Relaxed structures from a DFT study of one Sr atom on free-standing graphene with a divacancy whose 4 rim atoms each carry one H

They can include metastable forms and reference structures, such as a clean host or a free molecule. Learned potentials proposed many of the starting structures, and made any amorphous part.

A slab (C70H4Sr), relaxed in r2SCAN+rVV10:
75
Lattice="14.7285 0 0 -7.3642 12.7552 0 0 0 14" pbc="T T F"
H 13.718 0.133 5.767
C 6.736 10.209 5.837
C 5.474 10.937 5.834
H -6.744 11.948 5.779
C 6.737 8.814 6.106
C 4.266 10.24 6.104
C 7.944 10.914 6.071
C 5.48 12.336 6.065
C 5.513 8.118 6.282
C 7.978 8.131 6.323
C 4.275 8.832 6.282
C 3.054 10.974 6.322
C 11.679 0.336 6.384
C 9.205 8.855 6.412
C -5.547 10.282 6.389
C 3.067 12.398 6.411
C 6.754 6.013 6.506
C 5.525 6.714 6.467
C 7.981 6.723 6.469
C 3.054 8.141 6.466
C 1.831 8.854 6.504
C 1.833 10.272 6.467
C 9.213 0.349 6.557
C 9.223 1.766 6.616
C 7.994 2.478 6.65
C 7.989 3.891 6.636
C 6.761 4.6 6.618
C 9.22 4.596 6.634
C 4.298 6.022 6.601
C 9.213 6.017 6.573
C 3.068 6.732 6.6
C 10.432 6.731 6.596
C -4.303 8.153 6.556
C -1.85 8.161 6.647
C 0.605 8.154 6.615
C -3.08 8.87 6.614
C -0.623 8.863 6.633
C -0.628 10.282 6.633
C 0.605 10.986 6.573
C 0.615 12.399 6.598
C 6.753 0.355 6.677
C 11.693 1.745 6.656
C 6.761 1.774 6.694
C 10.462 2.459 6.66
C 5.536 3.901 6.709
C 10.447 3.887 6.688
C 4.307 4.615 6.73
C 11.668 4.61 6.718
C -3.068 6.025 6.674
C 1.845 6.036 6.728
C -1.843 6.742 6.69
C 0.612 6.744 6.706
C -3.1 10.289 6.661
C -4.334 10.998 6.661
C -1.856 10.991 6.689
C -1.84 12.409 6.721
C 4.303 0.368 6.832
C 5.54 2.486 6.766
C -1.831 3.909 6.828
C -0.615 6.04 6.762
C 4.31 1.784 6.878
C 12.913 2.486 6.895
C 3.085 3.924 6.874
C -0.608 4.623 6.874
C 1.857 4.633 6.873
C -4.302 12.425 6.9
C 3.094 2.511 6.989
C 0.629 3.934 6.986
C 1.924 0.421 7.199
C 1.885 1.813 7.187
C -0.595 1.875 7.192
C 0.629 2.538 7.185
H 14.134 0.818 7.38
H -6.356 12.648 7.393
Sr 6.109 10.593 8.233

A slab (C70H4Sr, net moment 1 μB), relaxed in r2SCAN+rVV10:
75
Lattice="14.7285 0 0 -7.3642 12.7552 0 0 0 14" pbc="T T F"
H 13.678 0.106 5.197
H -6.748 11.899 5.196
C 6.733 10.207 5.515
C 5.472 10.935 5.516
C 7.959 10.858 5.468
C 5.423 12.323 5.469
C 6.724 8.806 5.734
C 4.263 10.227 5.734
C 11.645 0.308 5.804
C 5.5 8.105 5.829
C 7.957 8.109 5.835
C 4.268 8.816 5.83
C -5.557 10.239 5.802
C 3.043 10.946 5.836
C 5.505 6.697 5.94
C 7.962 6.692 5.932
C 3.046 8.117 5.94
C 9.18 8.819 5.882
C 1.813 10.242 5.933
C 3.046 12.36 5.883
C 9.188 0.318 5.986
C 9.199 1.735 6.009
C 11.666 1.728 6.046
C 7.973 2.446 6.043
C 10.437 2.439 6.042
C 7.97 3.863 6.04
C 6.741 4.574 6.033
C 9.194 4.568 6.041
C 4.282 5.996 6.022
C 6.737 5.987 5.964
C 9.19 5.987 6.001
C 3.05 6.707 6.022
C 10.413 6.702 6.017
C -4.32 8.117 5.985
C -1.87 8.128 6.043
C 0.589 8.126 6.033
C -3.098 8.835 6.008
C -0.64 8.834 6.039
C 1.815 8.829 5.964
C -0.642 10.248 6.041
C -3.108 10.258 6.041
C -4.338 10.967 6.044
C 0.589 10.953 6.001
C 0.597 12.369 6.018
C 6.735 0.326 6.069
C 6.742 1.739 6.082
C 5.517 2.452 6.139
C 5.517 3.869 6.095
C 10.423 3.859 6.078
C 4.29 4.584 6.106
C 11.643 4.579 6.104
C -3.087 5.996 6.069
C -0.636 6.005 6.139
C 1.823 6.008 6.106
C -1.866 6.709 6.082
C 0.591 6.713 6.095
C -1.871 10.957 6.077
C -1.858 12.374 6.103
C 4.286 0.328 6.206
C 4.293 1.745 6.233
C -1.86 3.877 6.208
C 3.064 3.88 6.193
C -0.636 4.591 6.234
C 1.827 4.594 6.194
C 3.064 2.464 6.29
C 12.875 2.453 6.294
C 0.601 3.887 6.291
C -4.315 12.377 6.292
C 1.853 1.751 6.515
C 0.588 2.481 6.516
C 1.905 0.365 6.631
C -0.638 1.833 6.633
H 14.076 0.796 6.915
H -6.351 12.588 6.912
Sr 1.967 3.408 8.804

A slab (C70H4Sr), relaxed in r2SCAN+rVV10:
75
Lattice="14.7285 0 0 -7.3642 12.7552 0 0 0 14" pbc="T T F"
H 4.436 11.586 5.184
C 5.493 11.36 5.449
Sr 13.468 0.801 6.198
C 5.523 10.743 6.662
H -6.665 11.86 6.758
C 6.8 10.197 7.183
C 8.004 10.865 7.181
C 4.301 10.248 7.346
C 6.779 8.843 7.608
C 4.304 8.868 7.629
C -5.505 10.291 7.637
C 3.136 11.016 7.611
C 5.546 8.151 7.693
C 8.004 8.168 7.814
C 9.231 8.883 7.822
C 1.898 10.318 7.806
C 3.157 12.469 7.815
C 11.739 0.417 7.949
C 5.549 6.761 7.911
C 3.09 8.178 7.858
C 1.874 8.899 7.875
C -3.058 10.323 7.939
C -4.29 11.023 7.872
C 0.66 11.026 7.911
C 6.794 0.391 8.009
C 9.266 0.39 7.977
C 4.319 6.056 8.015
C 6.78 6.056 8.007
C 3.094 6.766 8.007
C 8.003 6.761 7.986
C -4.27 8.19 7.988
C -1.815 8.197 8.043
C 0.642 8.196 8
C -3.048 8.901 7.976
C -0.584 8.901 7.998
C -0.577 10.323 7.961
C -1.812 11.029 7.975
C -1.803 12.443 7.994
C 0.661 12.443 7.952
C 4.331 0.397 8.064
C 4.328 1.811 8.149
C 6.787 1.811 8.077
C 9.245 1.806 8.115
C 5.56 2.52 8.118
C 8.011 2.516 8.12
C 5.556 3.933 8.117
C 8.007 3.933 8.146
C 4.324 4.646 8.118
C 6.781 4.64 8.099
C 1.87 6.065 8.127
C 9.232 6.063 8.103
C -1.814 6.784 8.147
C 0.641 6.781 8.115
C 10.457 6.776 8.102
C -4.271 12.45 8.08
C 10.456 2.524 8.231
C 3.102 3.944 8.211
C 9.232 4.649 8.178
C 1.873 4.655 8.237
C -3.045 6.074 8.183
C -0.585 6.08 8.204
C 11.673 1.791 8.252
C 3.107 2.526 8.25
C 10.456 3.945 8.252
C -0.585 4.661 8.325
C 11.68 4.661 8.266
C 1.934 0.42 8.373
C 1.894 1.809 8.411
C 12.911 2.543 8.446
C -1.817 3.959 8.353
C 0.645 3.951 8.356
C 0.639 2.536 8.505
C -0.592 1.885 8.625
H -6.328 12.62 8.59
H 14.078 0.817 8.816

A slab (C70H4Sr), relaxed in r2SCAN+rVV10:
75
Lattice="14.7285 0 0 -7.3642 12.7552 0 0 0 14" pbc="T T F"
H 14.083 0.812 5.758
C 1.868 1.821 5.846
C 0.607 2.549 5.844
H -6.375 12.624 5.761
C 1.861 0.419 6.066
C -0.605 1.843 6.061
C 3.075 2.515 6.13
C 0.604 3.941 6.127
C 4.286 1.78 6.343
C 3.064 3.921 6.318
C -0.638 4.623 6.34
C 1.827 4.635 6.317
C 4.273 0.355 6.422
C 12.887 2.472 6.384
C -1.865 3.899 6.42
C -4.339 12.417 6.387
C 5.507 2.481 6.496
C 5.508 3.898 6.543
C 4.285 4.611 6.511
C -0.642 6.031 6.493
C 1.815 6.038 6.509
C 0.585 6.74 6.541
C 6.725 0.353 6.613
C 6.735 1.767 6.594
C 10.42 3.883 6.626
C 11.642 4.6 6.568
C -3.093 6.021 6.612
C 4.271 6.019 6.649
C -1.874 6.737 6.593
C 3.041 6.729 6.648
C -1.883 10.986 6.625
C -1.873 12.404 6.568
C 9.18 0.344 6.73
C 9.196 1.762 6.699
C 11.674 1.755 6.655
C 7.968 2.47 6.654
C 10.44 2.464 6.666
C 7.963 3.889 6.661
C 6.734 4.598 6.653
C 9.189 4.592 6.669
C 6.727 6.008 6.746
C 9.182 6.011 6.714
C 10.407 6.728 6.691
C -4.329 8.143 6.73
C -1.881 8.157 6.652
C 0.579 8.152 6.65
C -3.108 8.866 6.698
C -0.65 8.862 6.658
C 1.803 8.851 6.744
C -3.122 10.294 6.666
C -0.654 10.275 6.667
C -4.354 11.009 6.657
C 0.578 10.978 6.712
C 0.587 12.398 6.69
C 5.494 6.715 6.772
C 7.955 6.713 6.792
C 3.032 8.136 6.771
C 9.17 8.844 6.839
C 1.8 10.267 6.789
C 3.038 12.385 6.837
C 11.643 0.328 6.894
C 5.482 8.119 6.909
C 7.948 8.129 6.896
C 4.254 8.828 6.908
C -5.574 10.268 6.896
C 3.03 10.969 6.894
C 6.71 8.819 7.009
C 4.246 10.242 7.008
C 6.711 10.216 7.192
C 5.456 10.941 7.191
C 7.935 10.88 7.189
C 5.419 12.333 7.187
H 13.701 0.104 7.367
H -6.797 11.938 7.37
Sr 1.202 2.138 8.242

A slab (C70H4Sr), relaxed in r2SCAN+rVV10:
75
Lattice="14.7285 0 0 -7.3642 12.7552 0 0 0 14" pbc="T T F"
H 7.846 11.588 5.729
H 6.111 12.59 5.73
H 1.234 0.181 5.804
H -0.462 1.16 5.806
C 1.965 0.494 6.519
C -0.556 1.95 6.52
C 7.924 10.804 6.454
C 5.393 12.266 6.455
C 11.633 0.327 6.75
C -5.535 10.239 6.749
C 11.665 1.769 6.795
C 12.899 2.517 6.785
C 6.701 10.172 6.8
C 5.457 10.89 6.8
C -4.302 10.988 6.794
C -4.272 12.43 6.784
C 1.904 1.863 6.882
C 0.66 2.581 6.883
C 10.446 2.472 7.046
C -3.083 10.284 7.045
C 4.302 0.363 7.114
C -1.838 3.908 7.115
C 9.201 8.847 7.076
C 3.059 12.393 7.076
C 9.205 0.352 7.192
C 9.215 1.772 7.173
C 10.438 3.889 7.179
C 11.662 4.607 7.21
C -4.299 8.149 7.191
C 7.975 8.132 7.217
C 6.728 8.818 7.193
C -3.075 8.867 7.172
C 4.271 10.237 7.193
C -1.853 10.985 7.178
C 3.054 10.973 7.217
C -1.842 12.404 7.208
C 6.75 0.355 7.293
C 4.309 1.781 7.269
C 6.76 1.77 7.345
C 3.091 2.517 7.264
C 7.991 2.478 7.312
C 0.633 3.936 7.265
C -0.613 4.623 7.271
C 9.213 4.596 7.308
C -3.068 6.024 7.294
C 9.211 6.016 7.329
C -1.848 6.74 7.346
C 10.431 6.733 7.284
C -1.851 8.16 7.312
C -0.628 10.278 7.307
C 0.604 10.985 7.329
C 0.614 12.401 7.283
C 5.533 2.48 7.402
C 7.986 3.893 7.368
C -0.62 6.032 7.403
C 7.982 6.724 7.367
C 5.513 8.131 7.423
C 4.284 8.841 7.423
C -0.623 8.863 7.368
C 1.831 10.276 7.368
C 3.079 3.915 7.482
C 5.532 3.897 7.507
C 1.85 4.625 7.482
C 6.76 4.601 7.479
C 6.755 6.017 7.483
C 0.607 6.74 7.507
C 5.526 6.723 7.544
C 3.058 8.148 7.544
C 0.604 8.155 7.479
C 1.832 8.86 7.483
C 4.306 4.61 7.574
C 1.838 6.035 7.575
C 4.298 6.024 7.615
C 3.066 6.735 7.615
Sr 7.339 12.711 8.271
